Relaxed point defects in K2CuLi13Si4O16 (C2/m)

Each is one defect in a periodic cell, named by the atoms that it adds and removes. Nearby atoms may have rearranged, and its site needn't be the most stable one. Unless it was free, the lattice is the bulk crystal's, which may come from another functional.

Si in place of one Cu atom (Cu2K6Li39O48Si13, charge +2, atomic moments summing to 0.5 μB), loosely relaxed in r2SCAN:
108
Lattice="-7.6865 0 -7.8179 -7.711 0 7.8399 -7.6987 9.3942 0.011" pbc="T T T"
Li -12.564 6.33 -6.191
O -11.045 3.17 -5.614
O -8.52 1.351 -5.48
O -16.212 8.003 -5.509
Li -6.635 1.54 -5.123
Li -14.33 7.887 -5.133
Li -9.007 3.117 -4.966
Si -16.969 9.353 -4.98
O -5.501 0.055 -4.762
O -13.129 3.128 -4.516
O -13.569 6.307 -4.421
Si -11.542 3.572 -3.898
Li -11.542 6.434 -3.899
O -9.513 6.307 -3.375
O -17.228 9.341 -3.366
O -9.954 3.128 -3.28
Li -14.077 3.116 -2.83
Si -6.126 3.125 -2.797
Si -13.818 6.297 -2.806
Li -13.757 9.393 -2.771
Li -8.69 1.465 -2.743
Li -16.447 4.712 -2.673
Li -8.686 4.783 -2.719
Li -16.457 7.763 -2.659
O -6.89 1.763 -2.27
O -6.883 4.489 -2.266
O -14.561 4.9 -2.316
O -14.58 7.646 -2.278
O -12.038 3.17 -2.181
O -4.636 3.124 -2.097
O -12.338 6.288 -2.086
O -20.027 9.375 -2.086
Si -10.442 3.118 -1.645
Li -10.519 6.33 -1.607
Li -18.217 9.311 -1.6
O -4.426 0.005 -1.498
Si -2.803 0.031 -1.488
Si -18.198 6.22 -1.467
Li -12.772 1.51 -1.085
Li -12.784 4.752 -1.075
Li -5.061 1.63 -0.965
O -9.978 1.759 -0.953
Li -5.075 4.621 -0.966
Li -12.796 7.776 -0.962
Li -20.489 7.877 -0.955
O -9.946 4.468 -0.946
O -2.232 1.412 -0.787
O -17.622 4.839 -0.77
O -17.559 7.592 -0.84
O -9.862 8.055 -0.847
K -15.398 0.026 0.022
K -15.397 3.125 0.022
K -7.698 3.118 0.011
K -15.397 6.227 0.022
K -7.7 6.323 0.012
K -15.396 9.319 0.02
O -13.166 1.412 0.809
O -13.172 4.839 0.814
O -13.234 7.591 0.884
O -20.933 8.055 0.891
Li -10.335 1.63 0.986
O -5.418 1.759 0.975
O -5.45 4.468 0.967
Li -10.322 4.621 0.987
Li -17.997 7.777 1.006
Li -10.306 7.877 0.999
Li -2.626 1.511 1.107
Li -18.011 4.753 1.119
Si -12.595 0.031 1.51
O -10.971 0.006 1.519
Si -12.595 6.219 1.512
O -10.972 6.245 1.517
Li -12.577 9.31 1.644
Li -12.599 3.127 1.676
Si -4.955 3.118 1.667
O -10.76 3.123 2.118
O -18.457 6.288 2.129
O -10.768 9.375 2.13
O -8.507 1.763 2.292
O -8.514 4.489 2.288
O -16.214 7.646 2.321
O -16.234 4.9 2.359
Li -14.348 4.712 2.718
Li -6.71 4.783 2.741
Li -14.337 7.762 2.702
Li -6.707 1.464 2.763
Si -9.271 3.125 2.819
Si -16.976 6.297 2.849
Li -9.34 6.253 2.802
Li -17.037 9.393 2.814
O -13.211 6.197 3.08
O -13.632 3.126 3.421
O -13.567 9.341 3.41
Cu -11.554 0.091 3.93
Li -11.554 3.122 3.931
Cu -11.554 6.156 3.932
Li -11.554 9.176 3.931
O -9.475 3.126 4.44
O -9.896 0.056 4.784
O -9.896 6.197 4.782
Si -13.825 9.353 5.024
Li -8.762 1.54 5.143
Li -13.769 6.253 5.061
Li -16.464 7.887 5.177
O -6.877 1.35 5.502
O -14.582 8.003 5.554
Li -10.508 3.127 6.186
O -12.135 6.245 6.346
